Relaxed structures: Fm-3m KF(100) on P-31m CaSb2O6(10-12)

4 cells of KF(100) on 1 of CaSb2O6(10-12), with [001] along [1-210]; the film is strained by −0.4% and −1.7% in the plane and +0.6% along its normal. The learned potential PET-MAD placed the film on the substrate, for up to three pairs of terminations. DFT then relaxed up to 6 Å on each side of the interface, with the rest of the substrate held and the rest of the film rigid, and the same atoms of each slab alone.

The interface (9 Ca, 28 F, 28 K, 54 O and 18 Sb atoms), relaxed in r2SCAN+rVV10:
137
Lattice="5.2529 0 0 0 10.3765 0 0 0 51.2" pbc="T T F"
O 0.465 4.649 6.809
O 4.795 1.276 6.977
Sb 0.31 2.856 7.579
O 3.603 6.506 7.585
Ca 5.187 9.666 8
O 0.934 7.487 8.136
O 1.991 2.406 8.187
Sb 5.198 5.731 8.423
O 4.58 3.854 8.959
O 3.241 9.002 8.996
Sb 2.6 7.085 9.175
O 1.619 5.382 9.474
O 0.94 0.024 9.901
Ca 2.639 3.29 10.1
O 4.266 6.444 10.084
O 3.605 1.064 10.463
Sb 2.615 9.729 10.757
O 1.91 7.878 10.9
O 0.698 2.525 11.296
Sb 5.244 0.677 11.524
O 4.281 9.319 11.776
O 3.606 4.025 12.098
Ca 5.237 7.164 12.172
O 1.66 0.017 12.393
O 0.966 5.055 12.666
Sb 0 3.338 12.97
O 4.559 1.484 13.197
O 3.32 6.522 13.471
Sb 2.626 4.668 13.699
O 1.66 2.952 14.002
O 0.966 7.99 14.276
Ca 2.626 0.809 14.428
O 4.287 4.005 14.58
O 3.593 9.044 14.854
Sb 2.626 7.327 15.157
O 1.933 5.473 15.385
O 0.694 0.135 15.658
Sb 0 8.657 15.886
O 4.287 6.94 16.189
O 3.593 1.602 16.463
Ca 0 4.798 16.615
O 1.66 7.994 16.767
O 0.966 2.656 17.041
Sb 0 0.939 17.344
O 4.559 9.462 17.572
O 3.32 4.123 17.846
Sb 2.626 2.269 18.073
O 1.66 0.552 18.377
O 0.966 5.591 18.65
Ca 2.626 8.787 18.802
O 4.287 1.606 18.955
O 3.593 6.645 19.228
Sb 2.626 4.928 19.532
O 1.933 3.074 19.759
O 0.694 8.112 20.033
Sb 0 6.258 20.261
O 4.287 4.541 20.564
O 3.588 9.59 20.839
Ca 5.248 2.412 20.99
O 1.658 5.598 21.138
O 0.956 0.269 21.447
Sb 5.249 8.915 21.709
O 4.546 7.074 21.934
O 3.319 1.717 22.236
Sb 2.627 10.245 22.453
O 1.642 8.547 22.767
O 0.968 3.184 23.014
Ca 2.617 6.41 23.229
O 4.276 9.555 23.326
O 3.608 4.246 23.601
Sb 2.634 2.553 23.912
O 2.011 0.65 24.188
O 0.644 5.774 24.301
Sb 0.025 3.88 24.636
O 4.271 2.159 24.969
Ca 0.073 0.004 25.246
O 3.222 6.976 25.365
O 1.63 3.122 25.507
Sb 4.986 6.67 25.831
O 0.565 8.323 26.01
O 4.741 4.753 26.308
F 0.123 0.885 27.338
K 2.735 1.324 27.544
F 5.147 6.587 27.954
K 2.551 6.318 28.126
K 0.096 3.456 28.385
F 2.685 3.673 28.636
K 0.191 9.072 28.564
F 2.821 9.16 28.561
F 2.638 6.381 30.963
F 0.058 3.759 31.064
K 2.684 3.765 31.117
K 0.017 6.352 31.061
K 2.715 8.99 31.082
K 0.054 1.172 31.161
F 2.678 1.189 31.16
F 0.088 8.951 31.156
F 0.055 1.178 33.752
K 2.681 1.178 33.752
K 0.055 3.772 33.752
F 2.681 3.772 33.752
F 0.055 6.366 33.752
K 2.681 6.366 33.752
K 0.055 8.96 33.752
F 2.681 8.96 33.752
K 0.055 1.178 36.407
F 2.681 1.178 36.407
F 0.055 3.772 36.407
K 2.681 3.772 36.407
K 0.055 6.366 36.407
F 2.681 6.366 36.407
F 0.055 8.96 36.407
K 2.681 8.96 36.407
F 0.055 1.178 39.062
K 2.681 1.178 39.062
K 0.055 3.772 39.062
F 2.681 3.772 39.062
F 0.055 6.366 39.062
K 2.681 6.366 39.062
K 0.055 8.96 39.062
F 2.681 8.96 39.062
K 0.064 1.185 41.718
F 2.684 1.184 41.728
F 0.057 3.778 41.728
K 2.69 3.779 41.718
K 0.064 6.373 41.718
F 2.684 6.372 41.728
F 0.057 8.966 41.728
K 2.69 8.968 41.718
F 0.053 1.177 44.353
K 2.681 1.178 44.376
K 0.054 3.772 44.376
F 2.68 3.771 44.353
F 0.053 6.365 44.353
K 2.681 6.366 44.376
K 0.054 8.96 44.376
F 2.68 8.96 44.353

The strained slab of Fm-3m KF(100) alone (28 F and 28 K atoms), relaxed in r2SCAN+rVV10:
56
Lattice="5.2529 0 0 0 10.3765 0 0 0 30.24" pbc="T T F"
K 2.684 1.183 7.148
F 0.056 1.184 7.168
K 0.058 3.777 7.153
F 2.683 3.777 7.172
F 0.058 6.373 7.175
K 2.683 6.374 7.15
K 0.056 8.969 7.152
F 2.681 8.967 7.172
K 0.061 1.184 9.81
F 2.684 1.183 9.805
F 0.058 3.777 9.805
K 2.687 3.777 9.816
K 0.06 6.372 9.816
F 2.684 6.372 9.806
F 0.057 8.967 9.802
K 2.686 8.964 9.817
F 0.062 1.182 12.469
K 2.688 1.182 12.469
K 0.062 3.776 12.469
F 2.688 3.776 12.469
F 0.062 6.37 12.469
K 2.688 6.37 12.469
K 0.062 8.964 12.469
F 2.688 8.964 12.469
K 0.062 1.182 15.123
F 2.688 1.182 15.123
F 0.062 3.776 15.123
K 2.688 3.776 15.123
K 0.062 6.37 15.123
F 2.688 6.37 15.123
F 0.062 8.964 15.123
K 2.688 8.964 15.123
F 0.062 1.182 17.778
K 2.688 1.182 17.778
K 0.062 3.776 17.778
F 2.688 3.776 17.778
F 0.062 6.37 17.778
K 2.688 6.37 17.778
K 0.062 8.964 17.778
F 2.688 8.964 17.778
K 0.071 1.189 20.434
F 2.691 1.187 20.444
F 0.064 3.781 20.444
K 2.697 3.783 20.434
K 0.071 6.377 20.434
F 2.691 6.375 20.444
F 0.064 8.97 20.444
K 2.697 8.971 20.434
F 0.06 1.181 23.069
K 2.688 1.181 23.092
K 0.061 3.776 23.092
F 2.687 3.775 23.069
F 0.06 6.369 23.069
K 2.688 6.37 23.092
K 0.061 8.964 23.092
F 2.687 8.963 23.069
